Relaxed point defects in AgBiO2 (P21/m)

Each is one defect in a periodic cell, named by the atoms that it adds and removes. Nearby atoms may have rearranged, and its site needn't be the most stable one. Unless it was free, the lattice is the bulk crystal's, which may come from another functional.

Ag in place of one O atom (Ag13Bi12O23, charge +3), loosely relaxed in r2SCAN+rVV10:
48
Lattice="6.5582 -7.0366 -0.0769 2.8867 7.0366 -6.058 3.6715 7.0366 5.9811" pbc="T T T"
Ag 9.045 0.891 -5.041
Bi 5.826 2.6 -4.463
Bi 5.736 6.135 -4.404
O 4.448 4.433 -4.186
O 4.401 7.931 -4.223
O 5.046 9.692 -2.079
Bi 3.492 0.86 -1.959
O 4.987 6.13 -1.999
Bi 10.11 0.884 -1.781
O 4.885 2.539 -1.826
Bi 10.175 4.413 -1.754
Ag 6.973 -1.713 -1.678
Bi 3.588 4.384 -1.621
O 4.983 -0.585 -1.289
Ag 6.965 -4.531 -1.206
Ag 6.836 2.671 -1.159
Ag 6.908 6.16 -1.225
Ag 6.939 9.711 -1.245
O 8.806 -0.875 -0.729
O 8.842 2.691 -0.701
O 8.887 6.181 -0.645
O 8.883 9.752 -0.578
O 2.334 -0.807 -0.477
O 2.399 2.458 -0.547
Ag 6.301 0.224 0.206
O 10.771 4.381 0.34
O 4.187 7.926 0.357
O 10.736 7.905 0.408
O 4.173 4.488 0.495
O 4.212 -2.714 0.619
Ag 6.166 7.9 0.92
Ag 6.215 -2.745 1.015
Ag 6.154 4.571 1.023
Ag 6.199 11.431 0.989
Bi 9.435 -0.823 1.339
Bi 9.351 2.63 1.398
Bi 9.548 6.112 1.386
O 7.769 0.973 1.562
Bi 2.843 2.631 1.595
O 8.162 -2.71 1.674
O 8.073 4.466 1.722
O 8.065 7.819 1.783
Ag 5.683 2.075 2.139
O 8.661 -0.828 4.061
O 8.693 2.625 4.13
Bi 7.307 0.882 4.365
Bi 7.291 4.438 4.551
Ag 4.032 6.209 4.882

Ag in place of one O atom (Ag13Bi12O23, charge -1), loosely relaxed in r2SCAN+rVV10:
48
Lattice="6.5582 -7.0366 -0.0769 2.8867 7.0366 -6.058 3.6715 7.0366 5.9811" pbc="T T T"
Ag 9.672 1.103 -5.077
Bi 5.689 6.211 -4.6
Bi 6.022 2.664 -4.516
O 4.545 4.308 -4.275
Ag 8.516 -0.694 -3.488
O 5.085 9.747 -1.987
O 5.031 -0.846 -1.935
O 5.066 2.614 -1.91
O 5.064 6.238 -1.917
Bi 10.168 4.388 -1.762
Bi 3.673 0.923 -1.716
Bi 3.689 4.437 -1.626
Bi 3.674 7.954 -1.507
Ag 7.016 9.725 -1.255
Ag 6.937 -4.212 -1.242
Ag 6.996 -0.783 -1.206
Ag 6.954 2.53 -1.154
Ag 6.967 6.218 -1.208
O 2.36 2.73 -0.677
O 8.94 6.199 -0.709
O 2.268 -0.856 -0.636
O 8.901 2.571 -0.558
O 8.984 9.714 -0.605
O 8.991 -0.806 -0.511
O 10.808 4.328 0.301
O 11.03 7.979 0.31
O 4.213 -2.445 0.442
O 4.235 0.866 0.396
O 4.219 4.372 0.523
O 4.341 7.96 0.571
Ag 6.206 -2.442 0.988
Ag 6.217 4.352 0.981
Ag 6.337 8.048 1.003
Ag 6.246 11.239 1.001
Ag 6.212 0.832 1.052
Bi 9.512 6.161 1.415
Bi 2.815 2.617 1.499
Bi 9.54 2.654 1.52
Bi 3.026 6.163 1.638
O 8.138 -2.554 1.706
O 8.137 4.386 1.709
O 8.262 8.035 1.725
O 8.163 0.873 1.789
O 8.632 -0.943 4.038
O 8.69 2.774 4.06
Bi 7.283 4.47 4.296
Bi 7.351 0.929 4.373
Ag 3.948 6.112 4.925

Ag in place of one O atom (Ag13Bi12O23, charge +2, atomic moments summing to 0.7 μB), loosely relaxed in r2SCAN+rVV10:
48
Lattice="6.5582 -7.0366 -0.0769 2.8867 7.0366 -6.058 3.6715 7.0366 5.9811" pbc="T T T"
Ag 9.056 0.834 -5.074
Bi 5.876 2.604 -4.551
Bi 5.766 6.124 -4.475
O 4.475 4.407 -4.24
O 4.406 7.875 -4.247
Bi 3.483 0.836 -2.056
O 4.998 6.117 -2.017
O 4.992 9.685 -2.027
O 4.926 -0.79 -1.783
O 4.903 2.439 -1.8
Bi 10.137 4.388 -1.749
Bi 3.575 7.893 -1.693
Bi 3.604 4.344 -1.646
Ag 6.933 -0.869 -1.32
Ag 6.913 6.169 -1.26
Ag 6.908 -4.472 -1.215
Ag 6.873 9.699 -1.181
Ag 6.826 2.379 -1.043
O 8.887 -0.925 -0.683
O 8.876 6.163 -0.652
O 2.346 2.476 -0.612
O 8.842 2.607 -0.636
O 8.848 9.684 -0.601
O 2.386 -0.767 -0.543
O 10.791 4.382 0.317
O 4.234 4.4 0.406
O 4.23 7.896 0.36
O 10.762 7.919 0.353
O 4.2 -2.684 0.464
Ag 6.183 -2.625 0.934
Ag 6.017 0.328 0.942
Ag 6.221 4.455 0.924
Ag 6.199 7.882 0.902
Ag 6.215 11.465 0.975
Bi 9.526 -0.846 1.424
Bi 9.453 2.603 1.44
Bi 9.546 6.109 1.388
Bi 2.747 2.667 1.517
O 8.098 -2.605 1.671
O 8.085 0.829 1.686
O 8.114 4.415 1.726
O 8.092 7.874 1.736
Ag 5.42 2.357 2.527
O 8.68 -0.911 4.056
O 8.648 2.655 4.06
Bi 7.336 0.845 4.293
Bi 7.266 4.405 4.373
Ag 4.064 6.193 4.854

Ag in place of one Bi atom (Ag13Bi11O24, charge -2), loosely relaxed in r2SCAN+rVV10:
48
Lattice="6.5582 -7.0366 -0.0769 2.8867 7.0366 -6.058 3.6715 7.0366 5.9811" pbc="T T T"
Ag 9.09 0.878 -4.946
Bi 5.858 2.632 -4.487
Bi 5.802 6.148 -4.439
O 4.446 4.364 -4.293
O 4.456 7.914 -4.177
O 5.095 5.942 -2.054
O 5.095 9.872 -2.041
O 4.979 -0.898 -1.873
O 4.963 2.632 -1.906
Bi 10.162 4.323 -1.762
Bi 3.584 4.465 -1.67
Ag 3.765 7.916 -1.69
Bi 3.582 0.901 -1.593
Ag 6.882 -4.45 -1.173
Ag 6.929 -0.858 -1.186
Ag 6.902 2.626 -1.186
Ag 6.918 6.124 -1.167
Ag 6.92 9.701 -1.162
O 8.91 -0.866 -0.654
O 8.881 2.657 -0.64
O 8.872 6.207 -0.554
O 8.878 9.636 -0.564
O 2.284 -0.88 -0.501
O 2.29 2.59 -0.507
O 10.789 4.389 0.328
O 4.205 -2.649 0.433
O 4.242 0.865 0.448
O 4.23 4.407 0.4
O 10.815 7.925 0.383
O 4.25 7.93 0.722
Ag 6.173 -2.663 0.964
Ag 6.206 0.873 1.005
Ag 6.187 4.43 1.001
Ag 6.193 11.421 0.983
Ag 6.235 7.912 1.113
Bi 9.534 2.602 1.4
Bi 9.511 6.132 1.497
Bi 2.984 6.193 1.476
Bi 2.901 2.661 1.61
O 8.072 -2.672 1.686
O 8.121 0.878 1.733
O 8.075 4.479 1.785
O 8.186 7.91 1.769
O 8.623 -0.868 4.092
O 8.622 2.632 4.099
Bi 7.257 4.404 4.341
Bi 7.256 0.854 4.363
Ag 3.988 6.19 4.894

Ag in place of one Bi atom (Ag13Bi11O24, charge -1, atomic moments summing to 0.9 μB), loosely relaxed in r2SCAN+rVV10:
48
Lattice="6.5582 -7.0366 -0.0769 2.8867 7.0366 -6.058 3.6715 7.0366 5.9811" pbc="T T T"
Ag 9.076 0.884 -5.026
Bi 5.873 2.656 -4.53
Bi 5.797 6.182 -4.493
O 4.447 4.403 -4.259
O 4.452 7.923 -4.327
O 4.979 6.208 -2
O 4.965 9.623 -2
O 5.014 -0.905 -1.886
O 5.011 2.696 -1.903
Bi 10.149 4.283 -1.765
Bi 3.615 4.491 -1.682
Bi 3.639 0.92 -1.613
Ag 3.69 7.91 -1.421
Ag 6.9 -4.426 -1.202
Ag 6.963 -0.811 -1.188
Ag 6.952 2.571 -1.187
Ag 6.866 6.276 -1.164
Ag 6.847 9.554 -1.157
O 2.308 -0.863 -0.55
O 8.962 -0.748 -0.647
O 8.95 2.495 -0.642
O 2.323 2.636 -0.559
O 8.851 6.167 -0.596
O 8.833 9.646 -0.594
O 10.8 4.336 0.298
O 4.198 -2.636 0.396
O 4.254 0.884 0.45
O 4.224 4.438 0.387
O 10.793 7.924 0.353
Ag 6.163 -2.656 0.941
Ag 6.187 4.452 0.946
Ag 6.214 0.872 1.027
O 4.276 7.913 0.99
Ag 6.21 11.397 0.956
Ag 6.27 7.9 1.232
Bi 9.529 -0.871 1.489
Bi 9.523 2.605 1.492
Bi 9.526 6.122 1.46
Bi 2.896 2.639 1.558
O 8.048 -2.707 1.7
O 8.066 4.48 1.731
O 8.126 0.869 1.769
O 8.241 7.906 1.772
O 8.617 -0.92 4.073
O 8.628 2.626 4.073
Bi 7.246 0.843 4.342
Bi 7.263 4.416 4.305
Ag 3.995 6.173 4.871

Bi in place of one O atom (Ag12Bi13O23, charge +1), loosely relaxed in r2SCAN+rVV10:
48
Lattice="6.5582 -7.0366 -0.0769 2.8867 7.0366 -6.058 3.6715 7.0366 5.9811" pbc="T T T"
Bi 5.754 6.185 -4.683
Bi 9.093 1.389 -4.576
Bi 5.912 2.688 -4.546
O 4.494 4.361 -4.28
Ag 8.514 -0.961 -3.369
O 5.083 2.667 -1.956
O 5.075 9.725 -2.021
O 5.088 -0.852 -1.929
Bi 3.7 0.902 -1.75
Bi 10.193 4.378 -1.794
O 5.08 6.092 -1.804
Bi 3.719 4.388 -1.642
Bi 3.749 7.928 -1.414
Ag 7.013 9.701 -1.346
Ag 6.904 -4.324 -1.204
Ag 7.005 2.568 -1.218
Ag 6.998 6.135 -1.174
Ag 6.991 -0.788 -1.103
O 2.259 -0.768 -0.656
O 2.35 2.666 -0.671
O 8.969 6.205 -0.693
O 8.955 9.733 -0.669
O 8.947 2.552 -0.56
O 8.995 -0.809 -0.515
O 10.962 7.938 0.236
O 10.834 4.338 0.28
O 4.268 0.898 0.364
O 4.185 -2.374 0.458
O 4.247 4.274 0.507
O 4.369 7.979 0.609
Ag 6.275 11.241 0.854
Ag 6.205 -2.48 1.037
Ag 6.232 0.919 1.036
Ag 6.257 4.303 0.984
Ag 6.372 8.008 0.986
Bi 2.973 2.705 1.398
Bi 9.552 6.161 1.379
Bi 9.581 2.686 1.514
Bi 9.549 -0.834 1.614
O 8.196 -2.564 1.7
O 8.174 4.429 1.714
O 8.28 7.955 1.728
O 8.179 0.912 1.797
O 8.621 -0.885 3.968
O 8.658 2.756 4.067
Bi 7.293 0.936 4.268
Bi 7.302 4.48 4.265
Ag 3.922 6.265 4.912

Bi in place of one O atom (Ag12Bi13O23, charge +3), loosely relaxed in r2SCAN+rVV10:
48
Lattice="6.5582 -7.0366 -0.0769 2.8867 7.0366 -6.058 3.6715 7.0366 5.9811" pbc="T T T"
Ag 8.986 0.682 -5.014
Bi 5.723 2.646 -4.488
Bi 5.713 6.181 -4.381
O 4.366 4.509 -4.186
O 4.346 7.952 -4.215
Ag 7.46 -2.158 -2.56
O 5.037 2.929 -1.989
O 4.887 6.213 -1.939
O 4.956 9.674 -1.925
Bi 10.056 0.991 -1.71
Bi 3.615 4.464 -1.659
Bi 10.179 4.486 -1.705
O 5.556 -1.282 -1.636
Bi 3.927 0.951 -1.392
Ag 6.968 2.998 -1.267
Ag 7.011 -4.647 -1.186
Ag 6.806 6.22 -1.165
Ag 6.871 9.698 -1.139
O 8.787 6.179 -0.654
O 2.469 2.438 -0.566
O 8.895 2.771 -0.631
O 8.856 9.775 -0.6
O 8.407 -0.779 -0.504
O 2.462 -0.705 -0.484
Bi 6.371 -1 0.328
O 10.75 4.52 0.371
O 4.112 7.882 0.44
O 10.697 7.896 0.396
O 4.089 4.545 0.466
O 4.261 -2.541 0.583
Ag 5.76 1.627 0.911
Ag 6.137 11.588 1.008
Ag 6.065 4.51 1.062
Ag 6.087 7.938 1.077
Ag 5.985 -3.671 1.367
Bi 9.395 6.209 1.384
Bi 9.451 -0.757 1.457
Bi 9.351 2.694 1.508
Bi 2.826 2.697 1.634
O 7.999 -2.735 1.68
O 7.908 1.044 1.704
O 7.984 4.43 1.787
O 8.008 7.963 1.828
O 8.729 -0.785 4.08
O 8.71 2.612 4.188
Bi 7.271 0.909 4.306
Bi 7.359 4.397 4.445
Ag 4.144 6.286 4.835

Bi in place of one O atom (Ag12Bi13O23, charge +5), loosely relaxed in r2SCAN+rVV10:
48
Lattice="6.5582 -7.0366 -0.0769 2.8867 7.0366 -6.058 3.6715 7.0366 5.9811" pbc="T T T"
Bi 5.815 2.604 -4.578
Bi 6.095 6.021 -4.459
O 4.548 4.318 -4.183
Ag 7.854 0.843 -3.244
O 5.049 9.551 -2.101
O 5.011 2.579 -1.959
O 5.017 6.189 -2.031
O 5.085 -0.897 -1.939
Bi 10.192 4.332 -1.811
Bi 3.708 4.434 -1.786
Bi 3.716 0.856 -1.68
Bi 3.646 7.92 -1.529
Ag 6.958 -3.967 -1.392
Ag 6.978 6.216 -1.252
Ag 6.972 9.615 -1.282
Ag 7 -0.872 -1.192
Ag 6.926 2.555 -1.175
O 8.991 6.192 -0.709
O 8.97 9.646 -0.685
O 8.978 -0.822 -0.642
O 8.901 2.523 -0.618
O 2.163 2.439 -0.395
O 1.873 -0.46 -0.014
O 11.356 7.906 0.165
O 4.329 4.334 0.328
O 10.856 4.322 0.269
O 4.242 -2.51 0.41
O 4.322 7.962 0.449
O 4.263 0.828 0.454
Bi 6.922 -5.941 0.558
Ag 6.302 4.429 0.901
Ag 6.256 -2.541 0.994
Ag 6.25 0.833 1.042
Ag 6.294 7.918 0.965
Ag 6.267 11.259 1.01
Bi 9.593 2.64 1.442
Bi 9.532 6.078 1.37
Bi 9.533 -0.834 1.512
Bi 3.246 2.845 1.467
O 8.217 -2.635 1.629
O 8.182 4.438 1.723
O 8.198 7.872 1.707
O 8.181 0.879 1.783
O 8.679 -1.017 3.873
O 8.689 2.824 3.962
Bi 7.34 4.417 4.212
Bi 7.408 0.853 4.273
Ag 3.938 5.856 4.857

Bi in place of one O atom (Ag12Bi13O23, charge -1), loosely relaxed in r2SCAN+rVV10:
48
Lattice="6.5582 -7.0366 -0.0769 2.8867 7.0366 -6.058 3.6715 7.0366 5.9811" pbc="T T T"
Bi 9.646 0.848 -4.97
Bi 5.987 2.653 -4.647
Bi 5.789 6.155 -4.591
O 4.546 4.327 -4.315
Ag 7.86 0.896 -2.945
O 5.119 -0.883 -1.971
O 5.076 2.669 -1.954
O 5.1 9.76 -1.989
O 5.087 6.052 -1.935
Bi 10.185 4.372 -1.819
Bi 3.722 0.881 -1.732
Bi 3.639 4.364 -1.691
Bi 3.854 7.902 -1.425
Ag 6.907 -4.431 -1.3
Ag 6.975 6.068 -1.217
Ag 6.994 9.782 -1.247
Ag 7.002 -0.938 -1.135
Ag 6.965 2.715 -1.145
O 2.359 -0.871 -0.68
O 2.37 2.62 -0.684
O 8.934 6.105 -0.724
O 8.96 9.738 -0.727
O 8.997 -0.859 -0.58
O 8.951 2.614 -0.594
O 10.864 4.396 0.241
O 10.766 7.9 0.171
O 4.284 -2.556 0.34
O 4.31 0.871 0.345
O 4.243 4.314 0.409
O 4.39 7.955 0.665
Ag 6.274 11.459 0.947
Ag 6.257 -2.692 0.954
Ag 6.278 0.875 0.965
Ag 6.214 4.382 1.007
Ag 6.397 7.963 1.003
Bi 9.647 6.168 1.32
Bi 2.916 2.609 1.471
Bi 9.548 2.685 1.513
Bi 3.02 6.136 1.62
O 8.204 -2.607 1.675
O 8.233 0.883 1.681
O 8.159 4.441 1.673
O 8.314 7.94 1.699
O 8.625 -0.885 3.904
O 8.643 2.63 3.917
Bi 7.23 0.891 4.225
Bi 7.323 4.459 4.235
Ag 4.008 6.147 4.757

Bi in place of one O atom (Ag12Bi13O23, charge -3), loosely relaxed in r2SCAN+rVV10:
48
Lattice="6.5582 -7.0366 -0.0769 2.8867 7.0366 -6.058 3.6715 7.0366 5.9811" pbc="T T T"
Ag 9.088 0.756 -5.141
Bi 5.874 2.523 -4.482
Bi 5.68 6.03 -4.495
O 4.399 7.902 -4.266
O 4.37 4.154 -4.237
O 5.081 -0.976 -2.159
O 4.949 6.123 -2.057
O 4.986 2.653 -2.008
O 4.927 9.597 -2.008
Bi 10.096 0.82 -1.765
Bi 10.069 4.327 -1.767
Bi 3.552 4.315 -1.727
Bi 3.714 0.783 -1.561
Ag 6.918 6.233 -1.394
Ag 6.964 -0.91 -1.282
Ag 6.899 -4.408 -1.155
Ag 6.883 9.63 -1.227
Ag 6.834 2.497 -1.018
O 8.851 6.065 -0.665
O 2.263 -0.958 -0.586
O 8.923 -0.889 -0.641
O 8.878 2.531 -0.593
O 2.336 2.598 -0.591
O 8.878 9.564 -0.553
O 10.789 4.309 0.253
O 4.266 4.427 0.279
O 10.805 7.817 0.303
O 4.288 7.866 0.363
O 4.155 -2.761 0.552
Ag 6.283 4.65 0.806
Ag 6.172 11.275 0.941
Ag 6.166 -2.521 1.011
Bi 5.63 0.563 0.97
Ag 6.253 7.833 0.955
Bi 9.53 2.551 1.481
Bi 3.029 6.116 1.53
Bi 9.528 6.069 1.467
Bi 2.842 2.668 1.58
O 8.12 -2.6 1.685
O 8.174 4.331 1.655
O 8.158 7.789 1.694
O 8.271 0.803 1.821
Ag 5.496 2.835 2.586
O 8.604 -1.048 3.995
O 8.684 2.545 4.021
Bi 7.297 0.793 4.251
Bi 7.283 4.3 4.36
Ag 3.991 5.914 4.75

Bi in place of one O atom (Ag12Bi13O23, charge +2, atomic moments summing to 0.7 μB), relaxed in r2SCAN+rVV10:
48
Lattice="6.5582 -7.0366 -0.0769 2.8867 7.0366 -6.058 3.6715 7.0366 5.9811" pbc="T T T"
Bi 9.145 1.172 -4.847
Bi 5.887 6.124 -4.654
Bi 5.883 2.659 -4.509
O 4.532 4.355 -4.249
Ag 8.431 -0.968 -3.306
O 5.068 2.659 -1.957
O 5.095 9.709 -2.021
O 5.066 -0.867 -1.911
Bi 10.223 4.389 -1.794
O 5.058 6.12 -1.835
Bi 3.693 0.895 -1.719
Bi 3.721 4.402 -1.679
Bi 3.705 7.951 -1.454
Ag 6.921 -4.261 -1.254
Ag 7.015 9.699 -1.302
Ag 6.988 2.606 -1.205
Ag 6.979 6.137 -1.191
Ag 6.955 -0.814 -1.056
O 8.953 6.201 -0.704
O 2.266 -0.775 -0.572
O 8.939 2.587 -0.576
O 2.349 2.664 -0.633
O 8.964 9.737 -0.634
O 8.975 -0.8 -0.526
O 10.9 7.925 0.23
O 10.848 4.356 0.28
O 4.283 0.897 0.384
O 4.232 -2.423 0.476
O 4.262 4.298 0.498
O 4.339 7.992 0.568
Ag 6.293 11.262 0.887
Ag 6.244 0.946 1.032
Ag 6.261 4.341 0.99
Ag 6.334 8.002 0.981
Ag 6.241 -2.546 1.052
Bi 3.033 2.762 1.399
Bi 9.515 6.156 1.376
Bi 9.589 2.702 1.496
Bi 9.546 -0.796 1.592
O 8.216 -2.555 1.714
O 8.166 4.437 1.73
O 8.238 7.956 1.732
O 8.179 0.932 1.796
O 8.64 -0.844 3.99
O 8.647 2.757 4.065
Bi 7.265 0.939 4.232
Bi 7.299 4.462 4.257
Ag 3.946 6.265 4.932

Bi in place of one O atom (Ag12Bi13O23, charge +4, atomic moments summing to 0.8 μB), loosely relaxed in r2SCAN+rVV10:
48
Lattice="6.5582 -7.0366 -0.0769 2.8867 7.0366 -6.058 3.6715 7.0366 5.9811" pbc="T T T"
Bi 9.26 1.469 -5.115
Bi 5.868 2.618 -4.655
Bi 5.969 6.083 -4.372
O 4.584 4.344 -4.325
Ag 7.75 0.791 -2.907
O 5.067 2.571 -2.062
O 5.133 6.163 -2.052
O 5.077 9.584 -2.069
O 5.19 -0.955 -1.98
Bi 3.818 0.833 -1.831
Bi 10.262 4.311 -1.832
Bi 3.678 4.401 -1.788
Ag 6.996 -4.182 -1.469
Bi 3.759 7.886 -1.478
Ag 7.003 9.594 -1.335
Ag 7.07 -1.073 -1.164
Ag 7.035 6.157 -1.238
Ag 6.935 2.669 -1.148
O 2.41 2.657 -0.805
O 8.987 9.601 -0.761
O 9.018 6.155 -0.718
O 9.047 -0.949 -0.624
O 8.924 2.552 -0.616
O 11.076 7.817 0.109
O 4.291 0.793 0.314
O 4.365 4.231 0.328
O 10.878 4.297 0.266
O 4.188 -2.45 0.379
O 4.366 7.928 0.534
O 1.472 0.061 0.649
Ag 6.278 0.768 0.928
Ag 6.302 11.261 0.933
Ag 6.18 -2.495 0.993
Ag 6.315 4.409 0.959
Ag 6.361 7.906 0.97
Bi 3.145 2.687 1.221
Bi 9.64 6.068 1.337
Bi 9.593 2.606 1.441
O 8.165 -2.678 1.568
Bi 2.995 6.103 1.628
O 8.21 0.807 1.706
O 8.272 7.867 1.727
O 8.207 4.427 1.756
O 8.749 -1.003 3.876
O 8.668 2.735 3.982
Bi 7.32 0.816 4.177
Bi 7.393 4.403 4.175
Ag 3.9 6.254 5.109

Bi in place of one O atom (Ag12Bi13O23, charge -2, atomic moments summing to 0.6 μB), loosely relaxed in r2SCAN+rVV10:
48
Lattice="6.5582 -7.0366 -0.0769 2.8867 7.0366 -6.058 3.6715 7.0366 5.9811" pbc="T T T"
Ag 9.074 0.798 -5.123
Bi 5.857 2.529 -4.499
Bi 5.688 6.039 -4.509
O 4.387 4.204 -4.255
O 4.407 7.889 -4.294
O 5.055 -1.063 -2.087
O 4.963 6.12 -2.061
O 4.998 2.668 -2.027
O 4.934 9.62 -2.033
Bi 10.076 4.341 -1.761
Bi 10.102 0.825 -1.746
Bi 3.576 4.33 -1.739
Bi 3.725 0.793 -1.545
Ag 6.915 6.225 -1.355
Ag 6.973 -0.99 -1.287
Ag 6.887 -4.403 -1.183
Ag 6.843 9.578 -1.189
Ag 6.862 2.482 -1.066
O 8.86 6.082 -0.652
O 2.272 -0.934 -0.586
O 8.928 -0.879 -0.636
O 8.9 2.538 -0.599
O 2.323 2.578 -0.61
O 8.834 9.553 -0.567
O 10.792 4.321 0.262
O 4.259 4.418 0.286
O 10.793 7.837 0.322
O 4.302 7.866 0.369
O 4.158 -2.752 0.459
Ag 6.271 4.563 0.803
Ag 6.181 11.319 0.935
Ag 6.15 -2.569 1.003
Bi 5.728 0.55 0.958
Ag 6.26 7.809 1.002
Bi 9.533 2.564 1.482
Bi 2.783 2.672 1.549
Bi 3.037 6.124 1.53
Bi 9.536 6.064 1.461
O 8.159 4.333 1.648
O 8.109 -2.582 1.68
O 8.174 7.785 1.744
O 8.282 0.803 1.827
Ag 5.453 2.735 2.594
O 8.622 -1.037 4.006
O 8.655 2.605 4.027
Bi 7.305 0.796 4.266
Bi 7.262 4.318 4.334
Ag 3.987 6.02 4.796

Bi in place of one Ag atom (Ag11Bi13O24, charge +2), loosely relaxed in r2SCAN+rVV10:
48
Lattice="6.5582 -7.0366 -0.0769 2.8867 7.0366 -6.058 3.6715 7.0366 5.9811" pbc="T T T"
Bi 5.771 6.134 -4.488
Bi 5.813 2.601 -4.403
O 4.261 7.941 -4.285
O 4.426 4.319 -4.158
Ag 7.196 -3.356 -1.878
O 4.99 -0.889 -1.88
O 4.954 2.591 -1.884
O 4.99 6.137 -1.879
O 5.006 9.648 -1.901
Bi 10.15 4.337 -1.702
Bi 3.58 0.844 -1.635
Bi 3.654 4.398 -1.614
Bi 3.58 7.901 -1.618
Ag 6.891 -0.734 -1.123
Ag 6.866 2.588 -1.111
Ag 6.921 6.155 -1.132
Ag 6.932 9.647 -1.142
O 8.856 -0.879 -0.578
O 8.845 2.588 -0.578
O 8.916 6.197 -0.566
O 2.246 -0.963 -0.502
O 2.151 2.529 -0.487
O 8.911 9.607 -0.532
Bi 6.549 -5.62 0.065
O 10.768 4.326 0.384
O 10.997 7.862 0.411
O 4.221 -2.589 0.525
O 4.18 0.833 0.458
O 4.212 4.334 0.476
O 4.227 7.916 0.463
Ag 6.205 -2.669 0.992
Ag 6.207 7.897 1.038
Ag 6.147 0.871 1.093
Ag 6.197 4.381 1.055
Ag 6.162 11.276 1.099
Bi 9.47 -0.881 1.504
Bi 9.506 2.597 1.462
Bi 9.513 6.106 1.533
Bi 2.956 2.628 1.571
O 8.099 -2.67 1.74
O 8.085 0.87 1.804
O 8.13 4.376 1.785
O 8.137 7.879 1.783
O 8.651 -0.971 4.08
O 8.827 2.653 4.308
Bi 7.248 0.841 4.44
Bi 7.337 4.327 4.394
Ag 3.981 5.91 4.892

Bi in place of one Ag atom (Ag11Bi13O24, charge +1, atomic moments summing to 0.8 μB), loosely relaxed in r2SCAN+rVV10:
48
Lattice="6.5582 -7.0366 -0.0769 2.8867 7.0366 -6.058 3.6715 7.0366 5.9811" pbc="T T T"
Bi 5.799 6.12 -4.475
Bi 5.82 2.595 -4.433
O 4.371 7.872 -4.244
O 4.415 4.329 -4.148
Ag 7.185 -3.419 -1.877
O 4.986 -0.89 -1.873
O 4.936 2.588 -1.873
O 4.971 6.119 -1.873
O 4.985 9.653 -1.934
Bi 10.133 0.862 -1.719
Bi 10.147 4.351 -1.738
Bi 3.551 0.829 -1.603
Bi 3.64 4.386 -1.617
Ag 6.909 9.661 -1.163
Ag 6.896 -0.766 -1.124
Ag 6.857 2.582 -1.126
Ag 6.903 6.134 -1.138
O 8.867 -0.876 -0.568
O 8.836 2.579 -0.593
O 8.892 6.171 -0.585
O 2.298 -0.981 -0.499
O 8.883 9.619 -0.54
O 2.141 2.528 -0.449
Bi 6.485 -5.51 0.228
O 10.77 4.326 0.352
O 10.883 7.847 0.412
O 4.249 7.937 0.423
O 4.224 -2.625 0.515
O 4.2 0.851 0.47
O 4.219 4.342 0.47
Ag 6.222 -2.611 1.029
Ag 6.2 4.361 1.048
Ag 6.219 7.91 1.018
Ag 6.174 0.86 1.084
Ag 6.168 11.305 1.067
Bi 9.517 2.605 1.44
Bi 9.509 -0.874 1.518
Bi 9.513 6.111 1.506
Bi 2.974 2.628 1.591
O 8.157 -2.617 1.772
O 8.114 0.869 1.794
O 8.131 4.355 1.765
O 8.135 7.866 1.782
O 8.623 -0.96 4.076
O 8.806 2.628 4.305
Bi 7.257 0.83 4.417
Bi 7.317 4.327 4.411
Ag 3.989 5.985 4.907
